Relaxed surfaces of Fe3Pd2 (I4/mmm)

Miller indices refer to the conventional cell with roughly a = 2.7 Å, c = 18.1 Å. A slab's termination, or an adsorbate's site, needn't be the most stable one. Unless it was free, the lattice is the bulk crystal's, which may come from another functional.

A (105) slab (15 Fe and 10 Pd atoms, net moment 49.8 μB), relaxed in r2SCAN:
25
Lattice="2.7043 0 0 -1.3522 11.4074 0 0 0 23.0641" pbc="T T F"
Pd 0 2.565 7.103
Fe 1.352 4.853 7.183
Pd 0 7.298 7.187
Fe 1.352 0.22 7.257
Fe 1.352 9.553 7.328
Fe 1.352 3.294 9.238
Pd 0 0.962 9.344
Pd 0 5.6 9.272
Fe 1.352 7.89 9.388
Fe 0 10.039 9.476
Fe 1.352 6.425 11.439
Fe 1.352 1.791 11.532
Pd 0 4.087 11.463
Fe 0 8.564 11.625
Pd 1.352 10.903 11.601
Fe 1.352 4.95 13.589
Pd 0 2.62 13.72
Fe 0 7.099 13.676
Fe 1.352 0.288 13.826
Pd 1.352 9.389 13.793
Fe 0 5.437 15.736
Fe 1.352 3.362 15.807
Pd 1.352 7.691 15.877
Fe 0 10.136 15.881
Pd 0 1.017 15.961

A (103) slab (15 Fe and 10 Pd atoms, net moment 49.7 μB), relaxed in r2SCAN:
25
Lattice="2.7043 0 0 -1.3522 10.0437 0 0 0 26.1062" pbc="T T F"
Fe 0 3.462 7.457
Pd 1.352 1.208 7.668
Fe 1.352 8.978 8.225
Pd 0 6.76 8.496
Fe 1.352 4.578 9.124
Fe 0 2.355 9.621
Pd 1.352 0.126 10.157
Fe 1.352 7.875 10.491
Pd 0 5.636 11.062
Fe 1.352 3.377 11.529
Fe 0 1.233 12.128
Pd 0 9.012 12.579
Fe 1.352 6.767 13.053
Pd 0 4.522 13.527
Fe 1.352 2.257 13.978
Fe 0 0.113 14.577
Pd 0 7.898 15.044
Fe 1.352 5.659 15.615
Pd 0 3.364 15.949
Fe 1.352 1.135 16.485
Fe 1.352 8.956 16.982
Pd 0 6.774 17.61
Fe 1.352 4.556 17.881
Pd 0 2.282 18.438
Fe 1.352 0.028 18.649

A (101) slab (24 Fe and 16 Pd atoms, net moment 79.5 μB), relaxed in r2SCAN:
40
Lattice="2.7043 0 0 0 18.574 0 0 0 24.9819" pbc="T T F"
Fe 0 18.353 7.413
Fe 1.352 13.403 7.838
Pd 0 7.088 8.101
Fe 0 3.747 8.174
Pd 1.352 16.269 8.195
Pd 0 11.261 8.598
Pd 1.352 1.574 8.71
Fe 1.352 8.994 9.327
Fe 1.352 5.331 9.487
Fe 0 14.42 9.519
Fe 0 18.041 9.777
Fe 1.352 12.506 10.426
Fe 0 3.236 10.506
Pd 0 7.156 10.813
Pd 1.352 16.078 10.996
Pd 0 10.326 11.195
Pd 1.352 1.158 11.449
Fe 1.352 4.906 11.923
Fe 0 14.133 12.152
Fe 0 17.743 12.449
Fe 1.352 8.543 12.533
Fe 1.352 12.153 12.83
Fe 0 2.806 13.059
Pd 0 6.554 13.533
Pd 1.352 15.96 13.787
Pd 0 10.208 13.986
Pd 1.352 0.556 14.169
Fe 1.352 4.476 14.476
Fe 0 13.78 14.556
Fe 1.352 8.245 15.205
Fe 0 2.381 15.495
Fe 1.352 11.866 15.463
Fe 0 17.292 15.655
Pd 0 6.139 16.272
Pd 1.352 15.025 16.384
Fe 1.352 3.965 16.808
Pd 0 10.017 16.787
Pd 1.352 0.624 16.881
Fe 0 12.883 17.144
Fe 1.352 7.933 17.569

A (001) slab (6 Fe and 4 Pd atoms, net moment 20.2 μB), relaxed in r2SCAN with the first 4 atoms held:
10
Lattice="2.7043 0 0 0 2.7043 0 0 0 30.8113" pbc="T T F"
Fe 1.352 1.352 12.593
Pd 0 0 14.483
Fe 1.352 1.352 16.328
Fe 0 0 18.045
Fe 0 0 7.175
Fe 1.352 1.352 8.85
Pd 0 0 10.702
Pd 1.352 1.352 19.886
Fe 0 0 21.787
Pd 1.352 1.352 23.566
